Relaxed structures: R-3 CaSnO3(01-12) on 6H SiC(0001)B

2 cells of CaSnO3(01-12) on 8 of SiC(0001)B, with [01-1-1] along [11-20]; the film is strained by +2.5% and −3.2% in the plane and +1.0% along its normal. The learned potential PET-MAD placed the film on the substrate, for up to three pairs of terminations. DFT then relaxed up to 6 Å on each side of the interface, with the rest of the substrate held and the rest of the film rigid, and the same atoms of each slab alone.

The interface (72 C, 20 Ca, 60 O, 72 Si and 20 Sn atoms), relaxed in r2SCAN+rVV10:
244
Lattice="6.1485 0 0 0 10.6495 0 0 0 56" pbc="T T F"
Si 1.538 0.93 7.204
Si 0.037 3.525 7.204
Si 3.036 3.524 7.204
Si 4.613 6.254 7.204
Si 3.112 8.85 7.204
Si 6.11 8.849 7.204
C 0.026 1.786 7.49
C 3.053 1.784 7.486
C 1.537 4.404 7.489
C 4.61 4.434 7.452
C 3.1 7.111 7.49
C 6.127 7.109 7.486
C 4.611 9.728 7.489
C 1.536 9.758 7.452
Si 3.081 1.769 9.37
Si 6.143 1.771 9.372
Si 1.538 4.443 9.371
Si 0.007 7.094 9.37
Si 3.068 7.096 9.372
Si 4.612 9.768 9.371
Si 4.611 4.436 9.463
Si 1.537 9.761 9.463
C 3.078 0 10.005
C 6.144 0.002 10.005
C 1.538 2.662 10.023
C 4.61 2.658 10.004
C 0.003 5.325 10.005
C 3.07 5.327 10.005
C 1.536 7.982 10.004
C 4.612 7.986 10.023
Si 0 0 11.909
Si 3.074 0 11.909
Si 1.537 2.662 11.909
Si 4.611 2.662 11.909
Si 0 5.325 11.909
Si 3.074 5.325 11.909
Si 1.537 7.987 11.909
Si 4.611 7.987 11.909
C 0 1.775 12.54
C 3.074 1.775 12.54
C 1.537 4.437 12.54
C 4.611 4.437 12.54
C 0 7.1 12.54
C 3.074 7.1 12.54
C 1.537 9.762 12.54
C 4.611 9.762 12.54
Si 0 1.775 14.425
Si 3.074 1.775 14.425
Si 1.537 4.437 14.425
Si 4.611 4.437 14.425
Si 0 7.1 14.425
Si 3.074 7.1 14.425
Si 1.537 9.762 14.425
Si 4.611 9.762 14.425
C 1.537 0.887 15.051
C 4.611 0.887 15.051
C 0 3.55 15.051
C 3.074 3.55 15.051
C 1.537 6.212 15.051
C 4.611 6.212 15.051
C 0 8.875 15.051
C 3.074 8.875 15.051
Si 1.537 0.887 16.937
Si 4.611 0.887 16.937
Si 0 3.55 16.937
Si 3.074 3.55 16.937
Si 1.537 6.212 16.937
Si 4.611 6.212 16.937
Si 0 8.875 16.937
Si 3.074 8.875 16.937
C 0 0 17.561
C 3.074 0 17.561
C 1.537 2.662 17.561
C 4.611 2.662 17.561
C 0 5.325 17.561
C 3.074 5.325 17.561
C 1.537 7.987 17.561
C 4.611 7.987 17.561
Si 0 0 19.452
Si 3.074 0 19.452
Si 1.537 2.662 19.452
Si 4.611 2.662 19.452
Si 0 5.325 19.452
Si 3.074 5.325 19.452
Si 1.537 7.987 19.452
Si 4.611 7.987 19.452
C 1.537 0.887 20.083
C 4.611 0.887 20.083
C 0 3.55 20.083
C 3.074 3.55 20.083
C 1.537 6.212 20.083
C 4.611 6.212 20.083
C 0 8.875 20.083
C 3.074 8.875 20.083
Si 1.537 0.887 21.968
Si 4.611 0.887 21.968
Si 0 3.55 21.968
Si 3.074 3.55 21.968
Si 1.537 6.212 21.968
Si 4.611 6.212 21.968
Si 0 8.875 21.968
Si 3.074 8.875 21.968
C 0 1.775 22.594
C 3.074 1.775 22.594
C 1.537 4.437 22.594
C 4.611 4.437 22.594
C 0 7.1 22.594
C 3.074 7.1 22.594
C 1.537 9.762 22.594
C 4.611 9.762 22.594
Si 0 1.776 24.498
Si 3.034 1.786 24.463
Si 1.556 4.434 24.507
Si 4.628 4.452 24.485
Si 0.016 7.08 24.466
Si 3.076 7.093 24.483
Si 1.517 9.76 24.481
Si 4.618 9.772 24.477
C 4.585 2.667 25.015
C 4.62 7.988 25.017
C 3.055 10.645 25.037
C 0.034 5.306 25.116
C 1.539 7.989 25.092
C 0.001 0.003 25.206
C 1.51 2.678 25.154
C 3.104 5.332 25.198
Si 4.495 2.61 26.838
Si 4.705 7.941 26.847
Si 3.042 0.09 26.88
Si 0.073 5.336 27.04
Si 1.44 7.911 26.971
Si 1.524 2.651 27.109
Si 6.112 0.01 27.184
Si 3.151 5.339 27.161
C 3.041 1.749 27.56
C 6.109 7.069 27.556
C 3.116 7.207 27.638
C 4.518 9.72 27.575
C 5.981 1.854 27.687
C 4.741 4.376 27.668
C 1.611 9.706 27.733
C 1.623 4.453 27.787
Si 3.154 8.854 28.483
Si 5.301 3.196 29.035
Ca 4.091 0.841 29.785
Ca 4.818 6.742 29.827
O 3.993 3.159 30.034
O 0.388 2.851 30.111
Sn 1.829 4.351 30.1
O 3.38 8.971 30.091
O 0.508 7.91 30.309
Sn 1.362 9.608 30.641
O 0.135 5.322 30.932
O 2.826 5.891 31.033
O 5.898 0.089 31.12
O 2.386 0.596 31.181
Sn 0.881 1.747 31.95
Sn 1.105 6.819 31.977
O 2.051 3.416 32.057
Ca 4.421 4.299 32.064
Ca 4.299 9.351 32.24
O 1.983 8.65 32.397
O 5.265 7.391 32.572
O 5.244 2.341 32.665
O 1.023 0.951 33.875
O 1.058 6.146 33.911
O 4.2 5.086 34.217
O 4.209 10.433 34.215
Ca 1.954 4.107 34.301
Ca 1.884 9.562 34.436
Sn 5.22 1.536 34.514
Sn 5.23 6.821 34.51
O 3.6 2.575 35.201
O 3.6 7.9 35.201
O 0.127 3.12 35.366
O 0.127 8.444 35.366
Sn 4.648 4.174 36.072
Sn 4.648 9.499 36.072
Ca 1.796 1.535 36.205
Ca 1.796 6.86 36.205
O 5.658 0.6 36.357
O 5.658 5.925 36.357
O 2.691 4.817 36.62
O 2.691 10.142 36.62
O 4.595 3.539 38.028
O 4.595 8.864 38.028
O 1.625 2.433 38.291
O 1.625 7.758 38.291
Ca 5.49 1.498 38.443
Ca 5.49 6.823 38.443
Sn 2.637 4.183 38.576
Sn 2.637 9.507 38.576
O 1.009 5.237 39.282
O 1.009 10.562 39.282
O 3.686 0.457 39.447
O 3.686 5.782 39.447
Sn 2.058 1.512 40.153
Sn 2.058 6.836 40.153
Ca 5.354 4.197 40.286
Ca 5.354 9.522 40.286
O 3.067 3.262 40.437
O 3.067 8.587 40.437
O 0.101 2.155 40.701
O 0.101 7.48 40.701
O 2.005 0.877 42.109
O 2.005 6.201 42.109
O 5.184 5.096 42.371
O 5.184 10.42 42.371
Ca 2.9 4.16 42.523
Ca 2.9 9.485 42.523
Sn 0.047 1.52 42.657
Sn 0.047 6.845 42.657
O 4.568 2.575 43.363
O 4.568 7.9 43.363
O 1.095 3.12 43.528
O 1.095 8.444 43.528
Sn 5.626 4.17 44.242
Sn 5.626 9.495 44.242
Ca 2.757 1.516 44.318
Ca 2.757 6.84 44.318
O 0.487 0.599 44.511
O 0.487 5.924 44.511
O 3.686 4.832 44.795
O 3.686 10.157 44.795
O 5.593 3.555 46.206
O 5.593 8.879 46.206
O 2.601 2.429 46.33
O 2.601 7.753 46.33
Ca 0.262 1.447 46.626
Ca 0.262 6.772 46.626
Sn 3.616 4.162 46.743
Sn 3.616 9.487 46.743
O 1.959 5.163 47.463
O 1.959 10.487 47.463
O 4.606 0.43 47.689
O 4.606 5.755 47.689
Sn 2.946 1.561 48.163
Sn 2.946 6.886 48.163
O 4.096 3.169 48.538
Ca 0.131 4.056 48.528
O 4.096 8.494 48.538
Ca 0.131 9.381 48.528
O 1.154 2.103 48.799
O 1.154 7.428 48.799

The strained slab of R-3 CaSnO3(01-12) alone (20 Ca, 60 O and 20 Sn atoms), relaxed in r2SCAN+rVV10:
100
Lattice="6.1485 0 0 0 10.6495 0 0 0 32" pbc="T T F"
O 3.55 3.591 6.573
O 3.55 8.916 6.573
O 0.61 2.536 6.833
O 0.61 7.861 6.833
Ca 4.577 1.647 6.853
Ca 4.577 6.971 6.853
Sn 1.764 4.136 7.214
Sn 1.764 9.461 7.214
O 0.105 5.266 7.674
O 0.105 10.591 7.674
O 2.748 0.535 7.905
O 2.748 5.86 7.905
Sn 1.089 1.532 8.62
Sn 1.089 6.857 8.62
Ca 4.45 4.255 8.745
Ca 4.45 9.579 8.745
O 2.094 3.27 9.038
O 2.094 8.595 9.038
O 5.26 2.144 9.162
O 5.26 7.469 9.162
O 1.016 0.863 10.564
O 1.016 6.188 10.564
O 4.224 5.103 10.856
O 4.224 10.427 10.856
Sn 5.231 1.529 11.128
Ca 1.952 4.185 11.053
Sn 5.231 6.854 11.128
Ca 1.952 9.51 11.053
O 3.613 2.579 11.839
O 3.613 7.904 11.839
O 0.141 3.124 12.004
O 0.141 8.448 12.004
Sn 4.661 4.178 12.71
Sn 4.661 9.503 12.71
Ca 1.809 1.539 12.843
Ca 1.809 6.864 12.843
O 5.671 0.604 12.995
O 5.671 5.929 12.995
O 2.704 4.821 13.258
O 2.704 10.146 13.258
O 4.608 3.543 14.666
O 4.608 8.868 14.666
O 1.639 2.437 14.928
O 1.639 7.762 14.928
Ca 5.503 1.502 15.081
Ca 5.503 6.827 15.081
Sn 2.65 4.187 15.214
Sn 2.65 9.511 15.214
O 1.023 5.242 15.92
O 1.023 10.566 15.92
O 3.699 0.461 16.085
O 3.699 5.786 16.085
Sn 2.071 1.516 16.791
Sn 2.071 6.84 16.791
Ca 5.367 4.202 16.924
Ca 5.367 9.526 16.924
O 3.081 3.266 17.075
O 3.081 8.591 17.075
O 0.114 2.159 17.338
O 0.114 7.484 17.338
O 2.018 0.881 18.747
O 2.018 6.205 18.747
O 5.197 5.099 19.009
O 5.197 10.424 19.009
Ca 2.913 4.164 19.161
Ca 2.913 9.489 19.161
Sn 0.06 1.524 19.295
Sn 0.06 6.849 19.295
O 4.581 2.579 20.001
O 4.581 7.904 20.001
O 1.109 3.124 20.166
O 1.109 8.448 20.166
Sn 5.639 4.174 20.88
Sn 5.639 9.498 20.88
Ca 2.77 1.52 20.956
Ca 2.77 6.844 20.956
O 0.5 0.603 21.149
O 0.5 5.928 21.149
O 3.699 4.836 21.433
O 3.699 10.161 21.433
O 5.606 3.559 22.844
O 5.606 8.883 22.844
O 2.614 2.433 22.968
O 2.614 7.757 22.968
Ca 0.275 1.451 23.263
Ca 0.275 6.776 23.263
Sn 3.629 4.166 23.381
Sn 3.629 9.491 23.381
O 1.972 5.167 24.101
O 1.972 10.491 24.101
O 4.619 0.434 24.327
O 4.619 5.759 24.327
Sn 2.959 1.565 24.801
Sn 2.959 6.89 24.801
O 4.109 3.173 25.176
Ca 0.145 4.06 25.166
O 4.109 8.498 25.176
Ca 0.145 9.385 25.166
O 1.167 2.107 25.437
O 1.167 7.432 25.437

The interface (72 C, 20 Ca, 60 O, 72 Si and 20 Sn atoms), relaxed in r2SCAN+rVV10:
244
Lattice="6.1485 0 0 0 10.6495 0 0 0 56" pbc="T T F"
Si 0.003 1.832 7.124
Si 1.49 4.412 7.125
Si 4.657 4.412 7.123
Si 3.077 7.157 7.124
Si 1.583 9.737 7.123
Si 4.564 9.737 7.125
C 6.148 0.001 7.347
C 3.073 5.326 7.347
C 1.524 2.672 7.375
C 4.631 2.674 7.378
C 6.148 5.307 7.375
C 1.556 7.999 7.378
C 4.599 7.997 7.375
C 3.073 10.631 7.375
Si 3.074 0.032 9.238
Si 1.565 2.648 9.237
Si 4.585 2.648 9.239
Si -0.001 5.357 9.238
Si 1.511 7.972 9.239
Si 4.639 7.972 9.237
Si 0 0.001 9.35
Si 3.074 5.326 9.35
C 0 1.78 9.884
C 3.074 1.776 9.904
C 1.532 4.436 9.884
C 4.616 4.436 9.885
C 0 7.101 9.904
C 3.074 7.105 9.884
C 1.541 9.76 9.885
C 4.606 9.761 9.884
Si 0 1.775 11.785
Si 3.074 1.775 11.785
Si 1.537 4.437 11.785
Si 4.611 4.437 11.785
Si 0 7.1 11.785
Si 3.074 7.1 11.785
Si 1.537 9.762 11.785
Si 4.611 9.762 11.785
C 1.537 0.887 12.411
C 4.611 0.887 12.411
C 0 3.55 12.411
C 3.074 3.55 12.411
C 1.537 6.212 12.411
C 4.611 6.212 12.411
C 0 8.875 12.411
C 3.074 8.875 12.411
Si 1.537 0.887 14.297
Si 4.611 0.887 14.297
Si 0 3.55 14.297
Si 3.074 3.55 14.297
Si 1.537 6.212 14.297
Si 4.611 6.212 14.297
Si 0 8.875 14.297
Si 3.074 8.875 14.297
C 0 0 14.921
C 3.074 0 14.921
C 1.537 2.662 14.921
C 4.611 2.662 14.921
C 0 5.325 14.921
C 3.074 5.325 14.921
C 1.537 7.987 14.921
C 4.611 7.987 14.921
Si 0 0 16.812
Si 3.074 0 16.812
Si 1.537 2.662 16.812
Si 4.611 2.662 16.812
Si 0 5.325 16.812
Si 3.074 5.325 16.812
Si 1.537 7.987 16.812
Si 4.611 7.987 16.812
C 1.537 0.887 17.443
C 4.611 0.887 17.443
C 0 3.55 17.443
C 3.074 3.55 17.443
C 1.537 6.212 17.443
C 4.611 6.212 17.443
C 0 8.875 17.443
C 3.074 8.875 17.443
Si 1.537 0.887 19.328
Si 4.611 0.887 19.328
Si 0 3.55 19.328
Si 3.074 3.55 19.328
Si 1.537 6.212 19.328
Si 4.611 6.212 19.328
Si 0 8.875 19.328
Si 3.074 8.875 19.328
C 0 1.775 19.954
C 3.074 1.775 19.954
C 1.537 4.437 19.954
C 4.611 4.437 19.954
C 0 7.1 19.954
C 3.074 7.1 19.954
C 1.537 9.762 19.954
C 4.611 9.762 19.954
Si 0 1.775 21.84
Si 3.074 1.775 21.84
Si 1.537 4.437 21.84
Si 4.611 4.437 21.84
Si 0 7.1 21.84
Si 3.074 7.1 21.84
Si 1.537 9.762 21.84
Si 4.611 9.762 21.84
C 0 0 22.464
C 3.074 0 22.464
C 1.537 2.662 22.464
C 4.611 2.662 22.464
C 0 5.325 22.464
C 3.074 5.325 22.464
C 1.537 7.987 22.464
C 4.611 7.987 22.464
Si 1.542 2.68 24.355
Si 4.622 2.664 24.357
Si 0.027 5.317 24.362
Si 3.054 5.309 24.355
Si 1.542 8.005 24.355
Si 4.622 7.988 24.356
Si 0.026 10.642 24.362
Si 3.054 10.634 24.355
C 3.07 1.763 24.936
C 3.07 7.087 24.936
C 0.026 1.771 24.968
C 4.616 4.464 24.958
C 0.026 7.095 24.968
C 4.616 9.789 24.958
C 1.536 4.424 25.096
C 1.536 9.749 25.095
Si 0.091 1.738 26.835
Si 3.014 1.724 26.78
Si 4.6 4.513 26.813
Si 3.014 7.049 26.781
Si 0.091 7.062 26.835
Si 4.6 9.838 26.813
Si 1.546 4.396 27.139
Si 1.546 9.72 27.139
C 4.631 0.962 27.481
C 3.177 3.476 27.474
C 6.015 3.498 27.544
C 4.631 6.286 27.48
C 3.177 8.801 27.473
C 6.015 8.823 27.544
C 1.578 0.903 27.605
C 1.578 6.228 27.605
Si 4.566 2.59 28.413
Si 4.566 7.914 28.413
O 4.338 2.605 30.003
O 4.338 7.929 30.003
O 1.266 3.63 30.143
Ca 5.349 4.785 30.113
O 1.266 8.955 30.143
Ca 5.349 10.11 30.112
Sn 2.184 1.861 30.3
Sn 2.184 7.187 30.303
O 3.33 0.296 31.072
O 3.33 5.621 31.073
O 0.642 0.856 31.154
O 0.642 6.18 31.155
Sn 1.764 4.532 31.938
Sn 1.764 9.857 31.938
Ca 4.981 1.958 32.143
Ca 4.982 7.283 32.143
O 2.716 2.754 32.222
O 2.716 8.08 32.222
O 5.918 3.965 32.493
O 5.917 9.291 32.493
O 1.715 5.194 33.885
O 1.715 10.519 33.885
O 4.853 0.987 34.175
O 4.853 6.312 34.175
Ca 2.566 1.925 34.322
Ca 2.566 7.25 34.322
Sn 5.884 4.575 34.436
Sn 5.884 9.9 34.436
O 4.253 3.518 35.141
O 4.253 8.842 35.141
O 0.781 2.973 35.305
O 0.781 8.298 35.305
Sn 5.302 1.919 36.011
Sn 5.302 7.244 36.011
Ca 2.449 4.558 36.144
Ca 2.449 9.883 36.144
O 0.163 0.168 36.296
O 0.163 5.493 36.296
O 3.344 1.276 36.559
O 3.344 6.6 36.559
O 5.248 2.554 37.967
O 5.248 7.879 37.967
O 2.279 3.66 38.23
O 2.279 8.985 38.23
Ca 6.144 4.595 38.382
Ca 6.144 9.92 38.382
Sn 3.291 1.91 38.515
Sn 3.291 7.235 38.515
O 1.663 0.855 39.221
O 1.663 6.18 39.221
O 4.339 0.311 39.386
O 4.339 5.636 39.386
Sn 2.711 4.581 40.092
Sn 2.711 9.906 40.092
Ca 6.008 1.895 40.225
Ca 6.008 7.22 40.225
O 3.721 2.83 40.376
O 3.721 8.155 40.376
O 0.754 3.938 40.64
O 0.754 9.263 40.64
O 2.658 5.216 42.048
O 2.658 10.541 42.048
O 5.837 0.997 42.31
O 5.837 6.322 42.31
Ca 3.553 1.933 42.462
Ca 3.553 7.257 42.462
Sn 0.701 4.573 42.596
Sn 0.701 9.897 42.596
O 5.222 3.518 43.302
O 5.222 8.842 43.302
O 1.749 2.973 43.467
O 1.749 8.298 43.467
Sn 0.131 1.923 44.181
Sn 0.131 7.248 44.181
Ca 3.41 4.577 44.257
Ca 3.41 9.902 44.257
O 1.14 0.169 44.45
O 1.14 5.494 44.45
O 4.34 1.261 44.734
O 4.34 6.585 44.734
O 0.098 2.538 46.145
O 0.098 7.863 46.145
O 3.255 3.664 46.269
O 3.255 8.989 46.269
Ca 0.916 4.646 46.564
Ca 0.916 9.97 46.564
Sn 4.27 1.931 46.682
Sn 4.27 7.255 46.682
O 2.613 0.93 47.402
O 2.613 6.255 47.402
O 5.259 0.338 47.628
O 5.259 5.662 47.628
Sn 3.6 4.532 48.102
Sn 3.6 9.857 48.102
Ca 0.785 2.037 48.467
O 4.75 2.924 48.477
Ca 0.785 7.362 48.467
O 4.75 8.248 48.477
O 1.808 3.99 48.739
O 1.808 9.315 48.739

The interface (72 C, 20 Ca, 60 O, 72 Si and 20 Sn atoms), relaxed in r2SCAN+rVV10:
244
Lattice="6.1485 0 0 0 10.6495 0 0 0 56" pbc="T T F"
C 4.612 4.437 6.964
C 1.538 9.762 6.964
Si 4.612 0.888 7.603
Si 1.537 6.212 7.603
Si 1.535 0.819 7.852
Si 3.133 3.585 7.854
Si 6.09 3.586 7.855
Si 4.61 6.144 7.852
Si 0.059 8.91 7.854
Si 3.015 8.91 7.855
C 3.088 1.767 8.309
C 6.134 1.767 8.313
C 1.537 4.454 8.312
C 0.013 7.091 8.309
C 3.06 7.092 8.313
C 4.611 9.778 8.312
C 4.611 4.438 8.67
C 1.537 9.762 8.67
Si 3.079 1.77 10.283
Si 6.141 1.772 10.285
Si 1.537 4.445 10.283
Si 0.005 7.095 10.283
Si 3.067 7.096 10.285
Si 4.612 9.769 10.283
Si 4.611 4.436 10.452
Si 1.537 9.761 10.452
C 3.092 0.009 10.935
C 6.13 0.011 10.936
C 4.61 2.641 10.937
C 1.536 2.662 10.886
C 0.017 5.334 10.935
C 3.056 5.335 10.936
C 1.535 7.966 10.937
C 4.611 7.987 10.886
Si 0 0 12.829
Si 3.074 0 12.829
Si 1.537 2.662 12.829
Si 4.611 2.662 12.829
Si 0 5.325 12.829
Si 3.074 5.325 12.829
Si 1.537 7.987 12.829
Si 4.611 7.987 12.829
C 0 1.775 13.46
C 3.074 1.775 13.46
C 1.537 4.437 13.46
C 4.611 4.437 13.46
C 0 7.1 13.46
C 3.074 7.1 13.46
C 1.537 9.762 13.46
C 4.611 9.762 13.46
Si 0 1.775 15.345
Si 3.074 1.775 15.345
Si 1.537 4.437 15.345
Si 4.611 4.437 15.345
Si 0 7.1 15.345
Si 3.074 7.1 15.345
Si 1.537 9.762 15.345
Si 4.611 9.762 15.345
C 1.537 0.887 15.971
C 4.611 0.887 15.971
C 0 3.55 15.971
C 3.074 3.55 15.971
C 1.537 6.212 15.971
C 4.611 6.212 15.971
C 0 8.875 15.971
C 3.074 8.875 15.971
Si 1.537 0.887 17.857
Si 4.611 0.887 17.857
Si 0 3.55 17.857
Si 3.074 3.55 17.857
Si 1.537 6.212 17.857
Si 4.611 6.212 17.857
Si 0 8.875 17.857
Si 3.074 8.875 17.857
C 0 0 18.481
C 3.074 0 18.481
C 1.537 2.662 18.481
C 4.611 2.662 18.481
C 0 5.325 18.481
C 3.074 5.325 18.481
C 1.537 7.987 18.481
C 4.611 7.987 18.481
Si 0 0 20.372
Si 3.074 0 20.372
Si 1.537 2.662 20.372
Si 4.611 2.662 20.372
Si 0 5.325 20.372
Si 3.074 5.325 20.372
Si 1.537 7.987 20.372
Si 4.611 7.987 20.372
C 1.537 0.887 21.003
C 4.611 0.887 21.003
C 0 3.55 21.003
C 3.074 3.55 21.003
C 1.537 6.212 21.003
C 4.611 6.212 21.003
C 0 8.875 21.003
C 3.074 8.875 21.003
Si 1.537 0.887 22.888
Si 4.611 0.887 22.888
Si 0 3.55 22.888
Si 3.074 3.55 22.888
Si 1.537 6.212 22.888
Si 4.611 6.212 22.888
Si 0 8.875 22.888
Si 3.074 8.875 22.888
C 0.003 1.768 23.544
C 3.085 1.776 23.499
C 1.531 4.438 23.489
C 4.614 4.436 23.497
C 0.001 7.103 23.509
C 3.065 7.099 23.496
C 1.523 9.764 23.526
C 4.622 9.764 23.516
Si 3.114 1.78 25.383
Si 1.538 4.427 25.358
Si 4.613 4.43 25.374
Si 3.045 7.109 25.379
Si 6.137 7.126 25.399
Si 1.495 9.768 25.442
Si 4.626 9.758 25.421
Si 0.02 1.755 25.479
C 3.067 5.315 25.946
C 1.599 2.668 25.983
C 4.634 2.69 26.047
C 0 5.338 25.988
C 4.567 7.971 25.989
C 3.064 10.638 25.955
C 1.527 8.001 26.053
C 6.124 10.639 26.202
Si 2.946 5.178 27.793
Si 5.991 5.55 27.832
Si 3.174 10.471 27.786
Si 1.769 2.677 27.86
Si 4.42 7.965 27.882
Si 4.766 2.662 27.96
Si 1.452 7.947 27.979
Si 0.122 0.249 28.418
C 3.282 1.618 28.489
C 0.23 2.049 28.537
C 2.927 6.927 28.531
C 6.016 7.226 28.532
C 4.619 4.501 28.56
C 1.645 9.758 28.69
O 5.31 10.58 29.803
O 4.667 4.835 29.976
O 2.091 9.829 30.136
Sn 3.317 0.928 30.548
Ca 0.092 3.352 30.604
O 2.025 4.464 30.581
Sn 3.121 6.152 30.596
Ca 6.11 8.648 30.6
O 1.728 1.808 31.526
O 1.593 7.209 31.525
O 4.295 7.648 31.514
O 4.387 2.34 31.626
Sn 2.737 3.48 32.268
Sn 2.72 8.725 32.27
O 3.749 10.443 32.297
Ca 6.04 0.802 32.36
Ca 5.948 6.031 32.402
O 3.734 5.226 32.525
O 0.814 9.461 32.797
O 0.728 4.054 32.859
O 2.682 2.809 34.222
O 2.691 8.156 34.221
O 5.846 7.025 34.435
Ca 3.551 0.747 34.514
O 5.833 1.665 34.452
Ca 3.538 6.072 34.612
Sn 0.703 8.77 34.742
Sn 0.697 3.423 34.757
O 5.218 4.493 35.436
O 5.218 9.818 35.436
O 1.746 5.038 35.6
O 1.746 10.362 35.6
Sn 0.118 0.767 36.306
Sn 0.118 6.092 36.306
Ca 3.414 3.453 36.439
Ca 3.414 8.778 36.439
O 1.128 2.518 36.591
O 1.128 7.843 36.591
O 4.31 1.41 36.854
O 4.31 6.735 36.854
O 0.065 0.132 38.262
O 0.065 5.457 38.262
O 3.244 4.351 38.525
O 3.244 9.676 38.525
Ca 0.96 3.416 38.677
Ca 0.96 8.741 38.677
Sn 4.256 0.776 38.81
Sn 4.256 6.101 38.81
O 2.628 1.831 39.516
O 2.628 7.155 39.516
O 5.304 2.375 39.681
O 5.304 7.7 39.681
Sn 3.676 3.429 40.387
Sn 3.676 8.754 40.387
Ca 0.824 0.791 40.52
Ca 0.824 6.115 40.52
O 4.686 5.18 40.672
O 4.686 10.505 40.672
O 1.719 4.073 40.935
O 1.719 9.398 40.935
O 3.623 2.794 42.343
O 3.623 8.119 42.343
O 0.654 1.689 42.605
O 0.654 7.013 42.605
Ca 4.518 0.753 42.758
Ca 4.518 6.078 42.758
Sn 1.666 3.438 42.891
Sn 1.666 8.763 42.891
O 0.038 4.493 43.597
O 0.038 9.818 43.597
O 2.714 5.038 43.762
O 2.714 10.362 43.762
Sn 1.096 0.763 44.476
Sn 1.096 6.088 44.476
Ca 4.375 3.433 44.553
Ca 4.375 8.758 44.553
O 2.106 2.517 44.746
O 2.106 7.842 44.746
O 5.305 1.425 45.029
O 5.305 6.75 45.029
O 1.063 0.148 46.44
O 1.063 5.473 46.44
O 4.22 4.346 46.565
O 4.22 9.671 46.565
Ca 1.881 3.365 46.86
Ca 1.881 8.69 46.86
Sn 5.235 0.755 46.978
Sn 5.235 6.08 46.978
O 3.578 1.756 47.698
O 3.578 7.081 47.698
O 0.076 2.349 47.923
O 0.076 7.673 47.923
Sn 4.565 3.479 48.397
Sn 4.565 8.804 48.397
Ca 1.75 0.649 48.763
O 5.715 5.087 48.772
Ca 1.75 5.974 48.763
O 5.715 10.412 48.772
O 2.773 4.021 49.034
O 2.773 9.346 49.034
